Relaxed structures: P63/mmc Er(10-10) on Cmcm TaB(111)

2 cells of Er(10-10) on 2 of TaB(111), with [0001] along [11-2]; the film is strained by +2.7% and +0.6% in the plane and −1.1% along its normal. The learned potential PET-MAD placed the film on the substrate, for up to three pairs of terminations. DFT then relaxed up to 6 Å on each side of the interface, with the rest of the substrate held and the rest of the film rigid, and the same atoms of each slab alone.

The interface (B24Er16Ta24), relaxed in r2SCAN+rVV10:
64
Lattice="3.3637 4.4779 0 -5.7217 4.4779 0 0 0 38.4" pbc="T T F"
B -3.312 3.885 7.321
B 1.23 3.885 7.321
Ta -5.591 4.509 7.463
Ta -1.048 4.509 7.463
Ta -2.131 1.805 7.907
B 0.141 2.53 7.896
Ta -3.31 6.283 7.907
B -1.038 7.008 7.896
B -0.965 3.244 9.427
B -2.144 7.722 9.427
Ta -3.237 3.955 9.639
Ta 1.306 3.955 9.639
Ta 0.211 1.232 10.048
Ta -0.968 5.71 10.048
B -2.062 1.944 10.245
B -3.241 6.422 10.245
B -3.162 2.656 11.623
B 1.38 2.656 11.623
Ta -0.891 3.373 11.805
Ta -2.07 7.851 11.805
Ta -3.164 5.127 12.257
Ta 1.378 5.127 12.257
B 0.286 1.364 12.444
B -0.893 5.842 12.444
B -0.806 2.087 13.807
B -1.985 6.565 13.807
Ta -3.078 2.802 13.994
Ta 1.465 2.802 13.994
Ta -5.353 4.549 14.437
Ta -0.807 4.551 14.448
B -3.079 5.27 14.637
B 1.464 5.274 14.637
B -4.167 5.984 15.996
B 0.373 5.991 16.024
Ta -0.714 2.224 16.202
Ta -1.893 6.701 16.203
Ta -2.987 3.978 16.634
Ta 1.546 3.979 16.636
B -5.259 4.699 16.815
B -0.72 4.701 16.826
B -0.617 0.926 18.258
B -1.831 5.405 18.274
Ta -4.096 6.15 18.364
Ta 0.449 6.105 18.4
Ta -0.675 3.405 18.807
Ta -1.815 7.862 18.759
B -2.903 4.084 18.966
B 1.681 4.09 18.965
Er -0.043 0.855 20.868
Er -2.235 5.708 20.94
Er -2.673 2.707 21.231
Er 0.815 3.693 21.428
Er -1.479 7.929 23.635
Er 1.507 5.643 23.871
Er -1.613 4.523 24.42
Er 1.246 2.254 24.546
Er 2.922 4.573 26.603
Er 0.061 6.812 26.603
Er -0.192 3.456 27.662
Er -3.053 5.695 27.662
Er 1.491 5.696 29.649
Er -1.37 7.935 29.649
Er 1.243 2.34 30.726
Er -1.618 4.579 30.726

The strained slab of P63/mmc Er(10-10) alone (Er16), relaxed in r2SCAN+rVV10:
16
Lattice="3.3637 4.4779 0 -5.7217 4.4779 0 0 0 24" pbc="T T F"
Er -0.002 0.468 7.032
Er -2.863 2.707 7.032
Er 0.249 3.826 8.094
Er -2.611 6.065 8.094
Er -1.433 1.587 9.972
Er -4.293 3.826 9.972
Er 1.679 2.706 11.032
Er -1.182 4.945 11.032
Er -0.002 0.467 13.089
Er -2.863 2.706 13.089
Er 0.247 3.827 14.149
Er -2.613 6.066 14.149
Er -1.433 1.59 16.136
Er -4.294 3.829 16.136
Er 1.682 2.712 17.212
Er -1.179 4.951 17.212
